Relaxed surfaces of Zr8C7 (Fm-3m)

Miller indices refer to the conventional cell with roughly a = 9.4 Å. A slab's termination, or an adsorbate's site, needn't be the most stable one. Unless it was free, the lattice is the bulk crystal's, which may come from another functional.

A (100) slab (14 C and 16 Zr atoms), relaxed in r2SCAN with the first 15 atoms held:
30
Lattice="6.6612 0 0 0 6.6612 0 0 0 22.1201" pbc="T T F"
Zr 0 0 6.209
C 1.652 1.652 6.322
C 5.009 1.652 6.322
C 1.652 5.009 6.322
C 5.009 5.009 6.322
Zr 3.331 0 6.421
Zr 0 3.331 6.421
Zr 3.331 3.331 6.364
C 3.331 0 8.66
Zr 1.704 1.704 8.66
Zr 4.957 1.704 8.66
C 0 3.331 8.66
C 3.331 3.331 8.66
Zr 1.704 4.957 8.66
Zr 4.957 4.957 8.66
Zr 0 0 10.999
Zr 3.331 0 10.989
C 1.666 1.666 11.029
C 4.996 1.666 11.029
Zr 0 3.331 10.989
Zr 3.331 3.331 10.97
C 1.666 4.996 11.029
C 4.996 4.996 11.029
C 0 0 13.297
Zr 1.611 1.611 13.257
Zr 5.05 1.611 13.257
Zr 1.611 5.05 13.257
Zr 5.05 5.05 13.257
C 3.331 0 13.392
C 0 3.331 13.392

A (100) slab (14 C and 16 Zr atoms), relaxed in r2SCAN with the first 15 atoms held:
30
Lattice="6.6612 0 0 0 6.6612 0 0 0 22.1201" pbc="T T F"
C 3.331 0 6.217
C 0 3.331 6.217
C 0 0 6.29
Zr 1.616 1.616 6.351
Zr 5.045 1.616 6.351
Zr 1.616 5.045 6.351
Zr 5.045 5.045 6.351
Zr 0 0 8.55
Zr 3.331 0 8.605
C 1.665 1.665 8.605
C 4.996 1.665 8.605
Zr 0 3.331 8.605
C 1.665 4.996 8.605
C 4.996 4.996 8.605
Zr 3.331 3.331 8.66
Zr 1.705 1.705 10.943
Zr 4.956 1.705 10.943
Zr 1.705 4.956 10.943
Zr 4.956 4.956 10.943
C 3.331 0 10.971
C 0 3.331 10.971
C 3.331 3.331 10.978
Zr 3.331 0 13.195
Zr 0 3.331 13.195
C 1.652 1.652 13.291
C 5.009 1.652 13.291
Zr 3.331 3.331 13.257
C 1.652 5.009 13.291
C 5.009 5.009 13.291
Zr 0 0 13.405

A (100) slab with F added as an adsorbate (14 C, 1 F and 16 Zr atoms), relaxed in r2SCAN with the first 15 atoms held:
31
Lattice="6.6612 0 0 0 6.6612 0 0 0 22.1201" pbc="T T F"
Zr 0 0 6.209
C 1.652 1.652 6.322
C 5.009 1.652 6.322
C 1.652 5.009 6.322
C 5.009 5.009 6.322
Zr 3.331 0 6.421
Zr 0 3.331 6.421
Zr 3.331 3.331 6.364
C 3.331 0 8.66
Zr 1.704 1.704 8.66
Zr 4.957 1.704 8.66
C 0 3.331 8.66
C 3.331 3.331 8.66
Zr 1.704 4.957 8.66
Zr 4.957 4.957 8.66
Zr 3.33 3.331 10.933
Zr 0 0 10.976
Zr 3.33 0 10.974
C 1.672 1.672 11.048
C 4.989 1.672 11.048
Zr 0 3.331 10.974
C 1.672 4.989 11.048
C 4.989 4.989 11.048
Zr 1.591 1.591 13.244
Zr 5.07 1.591 13.244
Zr 1.592 5.07 13.243
Zr 5.07 5.07 13.243
C 0 0.001 13.316
C 3.33 0 13.406
C 0 3.331 13.406
F 3.33 3.332 13.461
